Relaxed point defects in Cu4Se4K3Na (P4mm)

Each is one defect in a periodic cell, named by the atoms that it adds and removes. Nearby atoms may have rearranged, and its site needn't be the most stable one. Unless it was free, the lattice is the bulk crystal's, which may come from another functional.

One Se vacancy (Cu32K24Na8Se31, charge +2), loosely relaxed in r2SCAN:
95
Lattice="8.449 8.449 0 -8.449 8.449 0 0 0 14.8208" pbc="T T T"
Cu -2.045 4.418 0.097
Cu 2.037 4.415 0.1
Cu -0.007 6.303 0.06
Cu -4.043 6.416 0.074
Cu 4.041 6.412 0.072
Cu 2.157 8.45 0.076
Cu -2.151 8.451 0.079
Cu -4.042 10.484 0.074
Cu 4.041 10.483 0.069
Cu -0.006 10.596 0.063
Cu -2.042 12.482 0.102
Cu 2.037 12.485 0.099
Se -4.227 4.226 1.448
Se -4.224 12.672 1.449
Se 0 8.448 1.457
Se -0.006 4.277 1.658
Se 4.172 8.449 1.665
Se -4.177 8.452 1.66
Se -0.002 12.624 1.659
K -2.108 2.111 2.474
K -6.34 10.541 2.468
K -2.102 14.792 2.468
K 2.099 14.796 2.464
K -2.105 6.341 2.738
K 2.104 6.347 2.734
K 2.108 10.549 2.736
K -2.109 10.552 2.741
K -4.221 4.222 4.91
K 0.007 8.449 4.945
K -4.219 12.673 4.91
K 0.002 0.002 5.051
K 0.001 4.226 5.115
K -4.219 8.456 5.117
K 4.22 8.453 5.123
K 0.001 12.668 5.112
Se -2.103 2.108 6.155
Se -6.34 6.343 6.153
Se -2.116 6.329 6.212
Se 2.121 6.33 6.215
Se -6.339 10.554 6.158
Se -2.115 10.568 6.21
Se 2.122 10.57 6.213
Se -2.101 14.791 6.16
Cu -4.252 6.162 7.537
Cu 4.255 6.157 7.538
Cu -0.001 6.518 7.543
Cu 0.001 10.381 7.542
Cu -4.245 10.743 7.534
Cu 4.255 10.736 7.539
Cu 0.002 2.021 7.569
Cu -2.261 4.195 7.569
Cu 2.27 4.194 7.569
Cu -6.423 8.443 7.588
Cu -1.949 8.449 7.575
Cu 1.952 8.451 7.575
Cu 6.436 8.45 7.591
Cu -2.262 12.699 7.569
Cu 2.264 12.708 7.571
Cu 0.009 14.873 7.569
Se 0.005 4.219 8.917
Se -4.221 8.45 8.911
Se 4.232 8.449 8.913
Se 0.005 12.679 8.918
Se -8.444 8.449 9.124
Se 0.002 8.449 9.146
Se -4.222 4.225 9.157
Se -4.22 12.673 9.162
Na -2.123 6.323 9.655
Na 2.127 6.326 9.65
Na -6.34 6.364 9.676
Na 6.348 6.356 9.67
Na -6.34 10.538 9.667
Na 6.35 10.542 9.673
Na -2.123 10.572 9.655
Na 2.127 10.572 9.651
K 0.003 4.262 12.133
K -4.181 8.45 12.127
K 4.18 8.447 12.125
K 0 12.637 12.134
K 0.002 8.447 12.315
K -4.228 4.228 12.406
K 4.223 4.226 12.41
K -0.001 0.001 12.469
Se -2.087 6.363 13.447
Se -2.086 10.538 13.449
Se 2.083 6.361 13.451
Se 2.082 10.538 13.451
Se 2.099 2.102 13.679
Se -6.351 6.351 13.677
Se 6.345 6.352 13.679
Se 6.343 10.548 13.674
Cu -0.006 2.7 14.701
Cu -5.748 8.452 14.703
Cu 5.746 8.453 14.706
Cu -0.002 14.2 14.703

One Se vacancy (Cu32K24Na8Se31, charge +1, atomic moments summing to 0.5 μB), relaxed in r2SCAN:
95
Lattice="8.449 8.449 0 -8.449 8.449 0 0 0 14.8208" pbc="T T T"
Cu -2.048 4.408 0.094
Cu 2.043 4.407 0.094
Cu -0.002 6.308 0.061
Cu -4.049 6.406 0.068
Cu 4.05 6.409 0.068
Cu -2.14 8.449 0.068
Cu 2.145 8.45 0.069
Cu -4.05 10.493 0.068
Cu 4.049 10.489 0.067
Cu -0.001 10.59 0.061
Cu -2.048 12.491 0.095
Cu 2.043 12.492 0.093
Se -4.226 4.225 1.449
Se 4.223 4.224 1.449
Se 0 8.449 1.459
Se -0.003 4.307 1.626
Se -4.139 8.45 1.628
Se 4.137 8.449 1.632
Se -0.003 12.593 1.625
K -6.424 6.432 2.433
K 6.417 6.43 2.442
K -6.425 10.464 2.432
K 6.417 10.469 2.442
K -2.116 6.342 2.727
K 2.111 6.342 2.726
K -2.116 10.556 2.727
K 2.112 10.556 2.726
K -4.22 4.224 4.889
K 0.006 8.449 4.941
K -4.221 12.674 4.889
K -0.002 0.001 5.04
K 0.003 4.189 5.099
K 4.26 8.449 5.109
K -4.255 8.451 5.101
K 0.001 12.708 5.097
Se -2.119 2.122 6.221
Se -6.326 6.33 6.212
Se -2.112 6.335 6.195
Se 2.116 6.333 6.199
Se -6.326 10.567 6.217
Se -2.111 10.563 6.196
Se 2.116 10.566 6.197
Se -2.118 14.777 6.224
Cu -4.225 6.148 7.546
Cu 4.226 6.139 7.549
Cu 0 6.497 7.542
Cu 0.001 10.402 7.542
Cu -4.223 10.755 7.546
Cu 0.002 1.991 7.59
Cu -2.279 4.227 7.578
Cu 2.287 4.219 7.576
Cu -6.456 8.445 7.612
Cu -1.966 8.449 7.571
Cu 1.971 8.451 7.572
Cu 6.468 8.452 7.618
Cu 4.226 10.756 7.55
Cu -2.28 12.67 7.577
Cu 2.282 12.682 7.577
Cu 0.008 14.905 7.59
Se 0.004 4.234 8.928
Se -4.213 8.449 8.922
Se 4.22 8.45 8.923
Se 0.005 12.665 8.929
Se 0.003 8.45 9.131
Se -4.221 4.227 9.194
Se -8.443 8.449 9.184
Se -4.221 12.672 9.197
Na -2.113 2.114 9.684
Na -6.324 6.341 9.687
Na -2.114 6.336 9.676
Na 2.12 6.334 9.672
Na 6.338 6.337 9.678
Na -6.327 10.556 9.677
Na -2.113 10.562 9.676
Na 2.121 10.567 9.674
K 0.001 4.254 12.148
K 4.186 8.448 12.143
K -4.184 8.45 12.14
K 0 12.645 12.149
K 0.001 8.449 12.312
K 4.221 4.225 12.427
K 4.223 12.673 12.426
K 0 0.001 12.521
Se -2.086 6.361 13.429
Se 2.084 6.362 13.432
Se -2.086 10.537 13.43
Se 2.084 10.537 13.431
Se 2.105 2.107 13.635
Se -6.344 6.342 13.633
Se 6.34 6.344 13.634
Se 6.339 10.555 13.633
Cu -0.003 2.683 14.692
Cu -5.755 8.449 14.686
Cu 5.762 8.449 14.693
Cu -0.002 14.217 14.692

One K vacancy (Cu32K23Na8Se32, charge -1), relaxed in r2SCAN:
95
Lattice="8.449 8.449 0 -8.449 8.449 0 0 0 14.8208" pbc="T T T"
Cu -0.001 2.235 0.016
Cu -6.219 8.449 0.039
Cu 6.219 8.453 0.041
Cu 0.001 14.654 0.022
Cu -2.119 4.088 0.104
Cu 2.117 4.087 0.105
Cu -4.353 6.338 0.078
Cu 4.354 6.339 0.084
Cu -0.004 6.458 0.056
Cu -2.015 8.446 0.078
Cu 2.007 8.45 0.076
Cu -0.001 10.457 0.063
Cu -4.354 10.559 0.078
Cu 4.354 10.56 0.079
Cu -2.107 12.805 0.11
Cu 2.108 12.806 0.109
Se 0.001 0 1.258
Se -0.002 4.229 1.52
Se 4.226 4.225 1.536
Se -4.228 8.448 1.522
Se 4.226 8.45 1.523
Se 0 12.671 1.539
Se 4.223 12.673 1.534
Se -0.001 8.45 1.613
K -2.132 6.307 2.587
K 2.126 6.308 2.586
K -2.132 10.589 2.598
K 2.127 10.587 2.596
K -2 2.016 2.696
K 1.997 2.015 2.696
K -1.998 14.885 2.702
K 1.997 14.886 2.705
K -4.233 4.232 4.98
K 4.271 8.45 4.972
K -4.27 8.453 4.979
K 0.005 8.455 4.967
K -4.212 12.683 4.976
K 0.003 4.183 5.062
K 0.001 12.717 5.106
Se -2.109 6.358 6.122
Se 2.112 6.36 6.137
Se 2.119 10.533 6.143
Se -2.121 2.156 6.228
Se 2.12 2.152 6.223
Se -2.116 10.531 6.154
Se -2.122 14.762 6.253
Se 2.126 14.761 6.255
Cu -0.001 1.321 7.102
Cu 0.002 15.625 7.089
Cu -6.251 8.476 7.506
Cu 6.247 8.475 7.498
Cu -2.15 4.325 7.603
Cu 2.159 4.31 7.599
Cu -4.148 6.339 7.583
Cu 4.159 6.335 7.581
Cu -0.011 6.388 7.562
Cu -2.071 8.417 7.579
Cu 2.09 8.441 7.58
Cu 0.008 10.461 7.568
Cu -4.201 10.617 7.578
Cu 4.187 10.584 7.581
Cu -2.171 12.575 7.607
Cu 2.162 12.567 7.611
Se 0.002 4.349 9.04
Se -4.203 8.46 9.023
Se 4.211 8.457 9.032
Se 0.001 12.528 9.033
Se -4.218 4.235 9.061
Se 4.221 4.24 9.071
Se 0.004 8.435 9.061
Se 0.006 0.019 9.189
Na -1.999 2.178 9.616
Na 2 2.18 9.627
Na -1.975 14.744 9.573
Na 1.989 14.74 9.568
Na -2.077 6.339 9.791
Na 2.081 6.342 9.771
Na -2.101 10.537 9.75
Na 2.096 10.539 9.766
K 0.001 4.282 12.312
K -4.201 8.448 12.297
K 4.199 8.443 12.301
K -0.001 8.453 12.326
K -0.001 12.618 12.301
K -4.219 12.675 12.324
K 4.219 12.673 12.319
K 0 16.892 12.384
Se -2.113 2.12 13.412
Se 2.111 2.119 13.413
Se -2.11 14.777 13.426
Se 2.108 14.775 13.423
Se -2.134 6.325 13.573
Se 2.131 6.326 13.579
Se -2.132 10.571 13.582
Se 2.13 10.573 13.578

One Na vacancy (Cu32K24Na7Se32, charge -1), loosely relaxed in r2SCAN:
95
Lattice="8.449 8.449 0 -8.449 8.449 0 0 0 14.8208" pbc="T T T"
Cu -1.936 4.199 0.018
Cu -2.293 8.474 0.014
Cu 6.509 8.474 0.017
Cu 2.112 8.59 0.013
Cu 2.113 12.532 0.013
Cu -2.292 12.649 0.014
Cu -0.116 2.114 0.075
Cu 2.111 4.323 0.108
Cu -6.336 8.348 0.108
Cu -4.11 10.559 0.077
Se -4.207 4.224 1.374
Se 4.241 8.448 1.375
Se -0.017 8.45 1.372
Se -0.016 12.672 1.375
Se 0.001 0.004 1.605
Se 0.001 4.219 1.609
Se -4.223 8.452 1.612
Se -4.224 12.667 1.608
K 2.113 2.112 2.608
K -2.118 6.337 2.561
K 6.334 6.334 2.56
K 2.112 6.411 2.586
K -2.069 10.562 2.616
K 2.112 10.561 2.563
K 6.29 10.559 2.618
K 2.113 14.709 2.584
K -4.188 4.207 4.92
K -0.026 8.461 4.922
K 4.259 8.461 4.924
K -0.023 12.656 4.924
K 0.058 4.268 5.116
K 4.169 4.259 5.113
K -8.389 8.405 5.11
K -4.278 8.408 5.119
Se 2.116 10.56 6.037
Se -2.107 6.334 6.08
Se -6.329 10.557 6.11
Se -2.107 14.786 6.072
Se 2.119 6.475 6.229
Se -2.1 10.562 6.235
Se 6.331 10.556 6.237
Se 2.115 14.644 6.229
Cu -4.127 6.205 7.529
Cu 4.332 6.446 7.53
Cu -0.087 6.459 7.528
Cu -0.095 14.671 7.531
Cu -2.203 4.294 7.578
Cu -2.012 8.377 7.579
Cu 6.259 8.37 7.581
Cu 2.11 8.618 7.56
Cu 0.132 10.558 7.574
Cu 4.097 10.559 7.573
Cu 2.115 12.501 7.562
Cu -2.025 12.756 7.578
Cu 0.003 2.105 7.677
Cu -4.215 10.559 7.681
Cu -6.33 9.195 8.15
Cu 2.115 3.47 8.152
Se -0.056 4.296 8.964
Se 4.284 4.298 8.966
Se -4.159 8.367 8.962
Se -0.054 16.82 8.968
Se 0.018 8.485 9.066
Se 4.217 8.48 9.059
Se 0.014 12.633 9.063
Se 4.211 12.632 9.066
Na 2.112 6.303 9.449
Na -6.338 6.376 9.448
Na -2.081 10.561 9.693
Na 6.306 10.561 9.692
Na -2.101 6.331 9.818
Na -2.108 14.779 9.828
Na 2.115 10.552 9.95
K 0.115 4.13 12.208
K 4.107 4.129 12.214
K -8.332 8.543 12.215
K -4.341 8.544 12.208
K -4.2 4.278 12.32
K -0.024 8.392 12.319
K 4.245 8.394 12.318
K -0.019 12.725 12.318
Se 2.113 10.561 13.258
Se -2.112 2.112 13.442
Se -2.115 10.561 13.442
Se -2.113 6.337 13.457
Se 2.112 6.339 13.501
Se 6.334 6.336 13.456
Se 2.112 14.784 13.5
Se -6.337 10.559 13.746
Cu -0.003 6.121 14.815
Cu 4.225 6.12 14.816
Cu -4.225 6.556 14.814
Cu 0.119 10.561 14.809
Cu 4.106 10.56 14.809
Cu -0.004 15 14.815

One Cu vacancy (Cu31K24Na8Se32, charge -1), loosely relaxed in r2SCAN:
95
Lattice="8.449 8.449 0 -8.449 8.449 0 0 0 14.8208" pbc="T T T"
Cu -0.004 6.235 0.011
Cu 4.221 6.228 0.011
Cu -2.304 8.45 0.039
Cu 2.111 8.449 0.02
Cu 6.53 8.449 0.048
Cu -0.005 10.664 0.011
Cu 4.221 10.669 0.013
Cu -0.01 1.982 0.055
Cu -2.12 4.231 0.055
Cu 2.126 4.242 0.06
Cu -4.21 6.449 0.054
Cu -6.349 8.449 0.114
Cu -4.21 10.45 0.055
Cu -2.122 12.669 0.054
Cu 2.125 12.658 0.061
Cu -0.011 14.915 0.055
Se -0.026 8.449 1.378
Se 4.247 8.448 1.384
Se -4.218 4.243 1.497
Se -0.001 4.207 1.487
Se -4.219 12.656 1.498
Se -0.003 12.691 1.488
Se -8.426 8.449 1.634
Se -4.249 8.449 1.619
K 2.114 6.365 2.536
K 2.113 10.535 2.538
K -2.111 6.354 2.608
K 6.332 6.351 2.609
K -2.107 10.544 2.612
K 6.329 10.548 2.61
K 2.112 2.134 2.685
K 2.112 14.764 2.683
K -0.042 8.452 4.864
K 4.279 8.452 4.864
K -0.005 4.241 4.951
K 4.233 4.238 4.965
K 4.241 12.647 4.958
K -0.009 12.651 4.951
K -8.299 8.45 5.427
K -4.372 8.453 5.421
Se 2.114 6.423 6.063
Se 2.114 10.474 6.06
Se -2.056 6.339 6.172
Se 6.286 6.334 6.175
Se -2.058 10.558 6.169
Se 6.286 10.562 6.176
Se 2.12 2.314 6.3
Se 2.116 14.589 6.308
Cu -0.124 2.405 7.544
Cu -2.11 4.23 7.614
Cu 2.109 4.488 7.599
Cu -4.085 6.074 7.561
Cu 0.097 6.44 7.563
Cu 4.127 6.437 7.564
Cu -1.822 8.45 7.589
Cu 6.063 8.447 7.592
Cu 2.112 8.45 7.561
Cu 0.098 10.457 7.562
Cu 4.124 10.462 7.563
Cu -4.085 10.818 7.563
Cu 2.11 12.409 7.598
Cu -2.114 12.666 7.614
Cu -0.128 14.506 7.554
Se -4.026 8.448 8.953
Se 8.26 8.445 8.96
Se 0.003 4.332 9.074
Se 4.224 4.325 9.062
Se 0.105 8.448 9.127
Se 4.124 8.449 9.125
Se 0.002 12.566 9.068
Se 4.224 12.572 9.063
Na -6.335 6.61 9.231
Na -6.334 10.288 9.23
Na 6.319 6.363 9.747
Na 6.323 10.529 9.741
Na -2.085 6.377 9.762
Na -2.083 10.521 9.76
Na 2.112 6.363 9.91
Na 2.112 10.535 9.908
K -8.409 8.448 12.216
K -4.267 8.449 12.216
K 0.016 4.17 12.296
K -4.24 4.28 12.293
K -4.241 12.619 12.291
K 0.018 12.73 12.295
K -0.032 8.449 12.374
K 4.26 8.449 12.375
Se 2.112 6.323 13.436
Se 2.112 10.577 13.437
Se -2.098 2.114 13.488
Se -2.129 6.337 13.475
Se -2.129 10.563 13.476
Se -2.098 14.784 13.486
Se -6.336 6.36 13.564
Se -6.336 10.538 13.564

One interstitial Se atom (Cu32K24Na8Se33, charge -2), relaxed in r2SCAN:
97
Lattice="8.449 8.449 0 -8.449 8.449 0 0 0 14.8208" pbc="T T T"
Cu 0.082 6.154 0.027
Cu 4.149 6.156 0.026
Cu 2.111 8.447 0.014
Cu 0.081 10.739 0.028
Cu 4.148 10.735 0.027
Cu -0.067 1.917 0.123
Cu -2.126 4.209 0.109
Cu 2.106 4.328 0.104
Cu -4.169 6.475 0.135
Cu -2.298 8.447 0.123
Cu 6.514 8.446 0.118
Cu -4.17 10.416 0.135
Cu 2.106 12.567 0.104
Cu -2.127 12.683 0.109
Cu -0.065 14.974 0.123
Cu -6.434 8.445 0.152
Se -0.001 8.446 1.345
Se 4.221 8.446 1.352
Se -4.227 4.24 1.578
Se -0.011 4.199 1.577
Se -4.227 12.652 1.58
Se -0.011 12.694 1.576
Se -4.218 8.446 1.73
Se 8.414 8.446 1.775
K -2.057 6.324 2.63
K 6.271 6.321 2.647
K 2.108 6.365 2.573
K 2.108 10.527 2.573
K -2.057 10.569 2.631
K 6.272 10.572 2.647
K 2.104 2.122 2.665
K 2.104 14.77 2.668
K 0.007 8.448 4.707
K 4.229 8.447 4.734
K 0.045 4.099 5.009
K -4.272 4.345 4.989
K -4.273 12.546 4.992
K 0.045 12.792 5.007
K -4.203 8.445 5.207
K -8.427 8.444 5.394
Se 2.11 6.397 5.944
Se 2.11 10.497 5.947
Se -1.966 6.289 6.06
Se 6.172 6.28 6.054
Se -1.968 10.603 6.064
Se 6.172 10.612 6.055
Se 2.114 2.132 6.473
Se 2.119 14.757 6.471
Cu -1.499 8.448 7.391
Cu -2.148 4.222 7.537
Cu 0.169 6.492 7.47
Cu 4.062 6.479 7.466
Cu 2.076 8.448 7.462
Cu 5.758 8.447 7.463
Cu 0.168 10.405 7.472
Cu 4.064 10.418 7.468
Cu -2.137 12.674 7.538
Cu 2.132 4.56 7.555
Cu -4.034 6.31 7.633
Cu -4.034 10.577 7.637
Cu 2.133 12.342 7.555
Cu -0.281 2.197 7.655
Cu -0.28 14.692 7.655
Cu -5.715 8.491 8.022
Se 7.765 8.443 8.736
Se -3.416 8.439 8.781
Se -0.025 4.348 8.967
Se 4.233 4.323 8.99
Se -0.019 12.55 8.973
Se 4.233 12.57 8.996
Se 3.96 8.446 9.127
Se 0.23 8.448 9.162
Na 2.039 2.468 9.488
Na 2.053 14.458 9.476
Na -1.921 6.34 9.738
Na 6.127 6.41 9.712
Na 6.132 10.484 9.714
Na -1.923 10.554 9.736
Na 2.108 6.364 9.916
Na 2.11 10.533 9.915
Se -6.309 8.465 10.352
K 0.02 4.078 12.305
K -4.253 4.37 12.304
K -4.156 8.445 12.337
K 8.371 8.444 12.257
K -4.254 12.521 12.302
K 0.021 12.814 12.305
K -0.056 8.447 12.4
K 4.268 8.446 12.388
Se 2.113 6.309 13.377
Se 2.112 10.584 13.378
Se -2.082 6.306 13.566
Se 6.306 6.317 13.557
Se -2.083 10.586 13.567
Se 6.306 10.575 13.557
Se 2.106 2.128 13.775
Se 2.107 14.765 13.771

One interstitial Se atom (Cu32K24Na8Se33, charge -1, atomic moments summing to 0.7 μB), relaxed in r2SCAN:
97
Lattice="8.449 8.449 0 -8.449 8.449 0 0 0 14.8208" pbc="T T T"
Cu 0.049 6.173 0.013
Cu 4.144 6.181 0.03
Cu 2.096 8.448 0.014
Cu 0.049 10.72 0.014
Cu 4.142 10.709 0.03
Cu -0.062 1.94 0.116
Cu -2.131 4.24 0.094
Cu 2.103 4.333 0.089
Cu -4.165 6.46 0.098
Cu -6.458 8.447 0.14
Cu -2.331 8.447 0.061
Cu 6.499 8.446 0.116
Cu -4.166 10.432 0.098
Cu 2.103 12.561 0.089
Cu -2.131 12.655 0.094
Cu -0.061 14.95 0.116
Se -0.021 8.447 1.334
Se 4.215 8.446 1.351
Se -4.231 4.24 1.556
Se -0.017 4.202 1.55
Se -4.231 12.652 1.557
Se -0.016 12.691 1.551
Se -4.234 8.446 1.678
Se 8.416 8.446 1.745
K 2.103 2.136 2.642
K -2.069 6.331 2.613
K 6.273 6.319 2.635
K 2.095 6.364 2.563
K 2.096 10.529 2.564
K -2.07 10.562 2.612
K 6.273 10.574 2.633
K 2.104 14.758 2.643
K -0.007 8.447 4.739
K 4.23 8.447 4.726
K 0.047 4.114 5.028
K -4.253 4.33 5.007
K -4.253 12.564 5.01
K 0.047 12.779 5.027
K -4.195 8.448 5.103
K -8.393 8.445 5.335
Se 2.116 6.406 5.958
Se 2.116 10.488 5.96
Se -1.981 6.312 6.113
Se 6.205 6.314 6.1
Se -1.981 10.581 6.113
Se 6.205 10.579 6.098
Se -6.316 6.322 6.487
Se -6.318 10.57 6.487
Cu 5.778 8.449 7.444
Cu 0.171 6.512 7.5
Cu 4.063 6.472 7.497
Cu -1.578 8.448 7.469
Cu 2.113 8.449 7.491
Cu 0.171 10.386 7.501
Cu 4.064 10.429 7.498
Cu -2.124 4.218 7.571
Cu 2.143 4.591 7.575
Cu -4.005 6.371 7.616
Cu -3.997 10.534 7.625
Cu 2.141 12.309 7.571
Cu -2.118 12.674 7.573
Cu -0.273 2.181 7.667
Cu -0.273 14.712 7.668
Cu -5.666 8.468 7.862
Se 7.797 8.447 8.834
Se 0 4.335 8.979
Se 4.26 4.328 8.998
Se -3.486 8.444 8.952
Se 0.002 12.559 8.983
Se 4.26 12.565 8.999
Se 4.023 8.447 9.14
Se 0.233 8.447 9.156
Na 2.128 2.536 9.498
Na 2.135 14.37 9.488
Na -1.912 6.32 9.795
Na 6.149 6.373 9.79
Na 6.149 10.521 9.79
Na -1.912 10.568 9.798
Na 2.115 6.374 9.955
Na 2.116 10.523 9.955
Se -6.53 8.452 10.107
K 0.008 4.099 12.312
K -4.247 4.326 12.316
K -4.313 8.447 12.255
K 8.401 8.446 12.317
K -4.247 12.567 12.317
K 0.009 12.795 12.312
K -0.061 8.446 12.392
K 4.268 8.446 12.401
Se 2.101 6.316 13.374
Se 2.101 10.578 13.373
Se -2.108 6.323 13.508
Se 6.308 6.315 13.549
Se -2.108 10.57 13.508
Se 6.308 10.578 13.55
Se 2.104 2.128 13.727
Se 2.105 14.765 13.727

One interstitial K atom (Cu32K25Na8Se32, charge +1), relaxed in r2SCAN:
97
Lattice="8.449 8.449 0 -8.449 8.449 0 0 0 14.8208" pbc="T T T"
Cu -6.341 8.452 0.012
Cu -0.013 2.205 0.074
Cu -2.125 4.221 0.109
Cu 2.12 4.263 0.079
Cu -4.226 6.217 0.074
Cu 4.123 6.343 0.064
Cu 0.079 6.365 0.065
Cu -1.915 8.446 0.135
Cu 2.1 8.447 0.066
Cu 6.142 8.463 0.135
Cu 0.075 10.513 0.065
Cu 4.145 10.523 0.065
Cu -4.234 10.654 0.074
Cu 2.12 12.65 0.077
Cu -2.107 12.675 0.109
Cu -0.004 14.662 0.073
Se -4.204 8.441 1.418
Se 8.424 8.442 1.416
Se 0.017 4.229 1.523
Se 4.207 4.225 1.53
Se 4.159 8.438 1.542
Se 0.021 12.653 1.532
Se 4.206 12.654 1.534
Se 0.06 8.441 1.552
K -2.12 6.337 2.595
K 2.109 6.313 2.649
K 6.339 6.339 2.589
K -6.339 6.377 2.595
K -6.342 10.51 2.592
K -2.12 10.547 2.592
K 6.339 10.547 2.599
K 2.112 10.57 2.646
K -0.025 8.443 4.897
K 4.257 8.446 4.897
K -4.227 4.243 4.979
K 0.015 4.205 4.964
K -8.414 8.447 5.045
K -4.249 8.449 5.035
K -4.231 12.653 4.959
K 0.014 12.688 4.97
Se 2.117 6.406 6.063
Se 2.113 10.483 6.061
Se -2.064 6.337 6.163
Se 6.295 6.334 6.155
Se -2.064 10.553 6.151
Se 6.295 10.551 6.158
Se 2.118 2.145 6.31
Se 2.115 14.743 6.303
Cu -0.13 2.225 7.53
Cu 2.116 4.513 7.544
Cu -4.1 6.284 7.537
Cu 0.095 6.416 7.534
Cu 4.139 6.417 7.534
Cu 0.088 10.466 7.534
Cu 4.131 10.482 7.535
Cu -4.083 10.684 7.528
Cu 2.116 12.373 7.545
Cu -0.127 14.7 7.535
Cu -2.093 4.216 7.557
Cu 2.103 8.445 7.57
Cu 6.2 8.439 7.554
Cu -1.983 8.451 7.554
Cu -2.129 12.667 7.554
Cu -6.333 8.433 7.669
Se -0.005 4.295 9.014
Se 4.238 4.298 9.015
Se 8.358 8.449 8.995
Se -4.131 8.458 9.001
Se -0.015 12.599 9
Se 4.246 12.609 8.998
Se 0.035 8.445 9.063
Se 4.187 8.449 9.06
Na 2.115 2.405 9.366
Na 2.111 14.476 9.375
Na -2.074 6.334 9.71
Na 6.299 6.336 9.714
Na -2.073 10.562 9.716
Na 6.301 10.564 9.711
Na 2.112 6.376 9.853
Na 2.113 10.521 9.853
K -6.338 8.446 11.133
K -4.211 4.245 12.292
K -0.018 4.199 12.301
K 0.002 8.448 12.317
K 4.217 8.446 12.322
K -4.209 12.646 12.3
K -0.019 12.691 12.298
K -3.874 8.445 12.56
K 8.094 8.441 12.555
Se 2.105 6.326 13.443
Se 2.106 2.108 13.472
Se 2.109 10.571 13.453
Se 2.109 14.787 13.473
Se -2.05 6.295 13.565
Se 6.263 6.298 13.569
Se -2.051 10.597 13.568
Se 6.267 10.599 13.557

One interstitial Na atom (Cu32K24Na9Se32, charge +1), relaxed in r2SCAN:
97
Lattice="8.449 8.449 0 -8.449 8.449 0 0 0 14.8208" pbc="T T T"
Cu 0.049 2.273 0.031
Cu 2.112 4.199 0.04
Cu -4.257 6.208 0.039
Cu 0.102 10.548 0.037
Cu 4.107 10.54 0.045
Cu -4.24 10.716 0.022
Cu 0.067 14.683 0.045
Cu -2.134 4.23 0.089
Cu 0.063 6.374 0.059
Cu 4.158 6.384 0.058
Cu 6.124 8.448 0.125
Cu -1.917 8.459 0.122
Cu 2.119 8.462 0.054
Cu -2.124 12.645 0.076
Cu 2.122 12.57 0.069
Se -0.019 0.027 1.36
Se -4.201 8.477 1.353
Se 0.014 4.243 1.527
Se 4.207 4.238 1.522
Se 0.068 8.46 1.526
Se 4.154 8.458 1.549
Se 0.041 12.671 1.508
Se 4.183 12.669 1.53
K -6.336 10.551 2.549
K -2.145 2.143 2.553
K -2.146 6.339 2.566
K 2.108 6.314 2.633
K -6.335 6.387 2.576
K -2.076 10.593 2.561
K -2.079 14.776 2.552
K 2.105 10.589 2.687
K -0.012 0.137 4.663
K -4.224 8.606 4.674
K -0.03 8.408 4.852
K 4.267 8.41 4.861
K -0.048 4.245 5.062
K -4.181 12.701 5.06
K 0.113 12.765 5.296
K 4.126 12.755 5.311
Se 2.11 10.385 6.029
Se 2.11 6.411 6.058
Se -2.111 2.114 6.215
Se -6.331 6.624 6.163
Se -2.099 10.559 6.158
Se 2.105 2.255 6.285
Se -2.157 6.387 6.255
Se -2.06 14.821 6.266
Cu -4.146 7.239 7.344
Cu -0.05 15.688 7.341
Cu -0.071 1.533 7.439
Cu -1.832 8.513 7.46
Cu 6.041 8.483 7.458
Cu -6.299 8.639 7.513
Cu -4.118 10.097 7.475
Cu 2.102 4.511 7.601
Cu 0.16 6.389 7.608
Cu 4.055 6.376 7.61
Cu 2.095 8.42 7.625
Cu 0.098 10.301 7.628
Cu 4.094 10.268 7.633
Cu -2.069 4.199 7.657
Cu -2.139 12.554 7.661
Cu 2.109 11.853 7.913
Se -0.018 4.316 9.028
Se 4.245 4.273 8.997
Se 0.005 12.468 8.996
Se 4.22 12.465 8.983
Na 2.117 14.453 9.039
Se 4.201 8.348 9.135
Se 0.004 8.371 9.132
Se -4.293 8.518 9.35
Se -8.399 8.495 9.372
Na 2.097 2.392 9.517
Na -2.211 6.321 9.593
Na -2.032 14.744 9.557
Na 6.34 10.538 9.709
Na -2.105 10.53 9.803
Na 2.11 6.296 9.957
Na 2.103 10.361 10.195
Na -6.338 8.253 11.282
K -4.2 4.254 12.244
K -0.048 4.21 12.279
K -0.034 8.396 12.34
K 4.28 8.408 12.336
K -4.18 12.67 12.267
K -0.01 12.724 12.253
K -3.928 8.461 12.573
K 8.145 8.47 12.58
Se -6.326 6.342 13.42
Se -6.333 10.519 13.36
Se 2.112 10.544 13.38
Se 2.115 6.306 13.457
Se -2.037 10.598 13.527
Se -2.071 6.299 13.572
Se 6.265 10.602 13.575
Se -2.147 14.742 13.589
Cu -6.342 8.427 14.818
